Relaxed surfaces of Tl2BiSbTe4 (P2/m)

Miller indices refer to the conventional cell with roughly a = 7.9 Å, b = 4.5 Å, c = 8.4 Å, beta = 108.3°. A slab's termination, or an adsorbate's site, needn't be the most stable one. Unless it was free, the lattice is the bulk crystal's, which may come from another functional.

A (001) slab (4 Bi, 4 Sb, 16 Te and 8 Tl atoms), relaxed in r2SCAN+rVV10:
32
Lattice="7.76 0 0 0 8.9608 0 0 0 30.1108" pbc="T T F"
Tl 0.008 0.028 7.534
Tl 3.887 6.703 7.477
Te 5.121 0.035 9.352
Te 1.378 2.24 9.412
Te 5.13 4.442 9.388
Te 1.331 6.727 9.398
Sb 2.48 0.013 11.078
Bi 6.363 6.71 11.085
Bi 6.593 2.273 11.174
Sb 2.732 4.442 11.213
Te 3.878 2.236 12.876
Te 0.041 4.514 12.903
Te 3.854 6.706 12.887
Te 0.036 8.94 12.881
Tl 1.299 2.25 15.004
Tl 5.193 4.467 15.013
Tl 1.3 6.73 15.107
Tl 5.166 8.947 15.098
Te 2.558 0.034 17.208
Te 6.504 2.226 17.224
Te 2.562 4.459 17.23
Te 6.48 6.716 17.235
Bi 3.766 6.753 18.937
Sb 7.626 8.923 18.898
Bi 3.995 2.23 19.026
Sb 0.119 4.493 19.032
Te 1.268 2.246 20.713
Te 1.22 6.721 20.699
Te 5.229 8.922 20.723
Te 5.238 4.515 20.758
Tl 6.472 2.222 22.633
Tl 2.591 4.509 22.577

A (001) slab (6 Bi, 6 Sb, 24 Te and 12 Tl atoms), relaxed in r2SCAN+rVV10 with the first 20 atoms held:
48
Lattice="7.76 0 0 0 8.9608 0 0 0 37.9362" pbc="T T F"
Tl 5.179 0 15.055
Tl 1.299 2.24 15.055
Tl 5.179 4.48 15.055
Tl 1.299 6.721 15.055
Te 2.559 0 17.211
Te 6.511 2.24 17.233
Te 2.559 4.48 17.211
Te 6.511 6.721 17.233
Sb 0.009 0 18.968
Bi 3.889 2.24 18.968
Sb 0.009 4.48 18.968
Bi 3.889 6.721 18.968
Te 5.219 0 20.725
Te 1.266 2.24 20.703
Te 5.219 4.48 20.725
Te 1.266 6.721 20.703
Tl 2.599 0 22.881
Tl 6.479 2.24 22.881
Tl 2.599 4.48 22.881
Tl 6.479 6.721 22.881
Tl 0.009 0.027 7.54
Tl 3.886 6.7 7.477
Te 5.12 0.028 9.358
Te 1.378 2.244 9.415
Te 5.128 4.445 9.39
Te 1.334 6.73 9.405
Sb 2.497 0.024 11.086
Bi 6.374 6.7 11.094
Bi 6.58 2.273 11.175
Sb 2.715 4.443 11.211
Te 3.875 2.239 12.879
Te 0.038 4.503 12.905
Te 3.857 6.712 12.893
Te 0.035 8.948 12.888
Te 7.74 0.023 25.031
Te 3.92 2.231 25.044
Te 7.743 4.467 25.048
Te 3.903 6.72 25.057
Sb 5.062 8.924 26.725
Bi 1.404 2.22 26.842
Bi 1.198 6.754 26.761
Sb 5.281 4.505 26.85
Te 6.444 2.249 28.531
Te 6.399 6.725 28.521
Te 2.649 8.925 28.546
Te 2.658 4.509 28.578
Tl 0.009 4.508 30.396
Tl 3.892 2.22 30.459
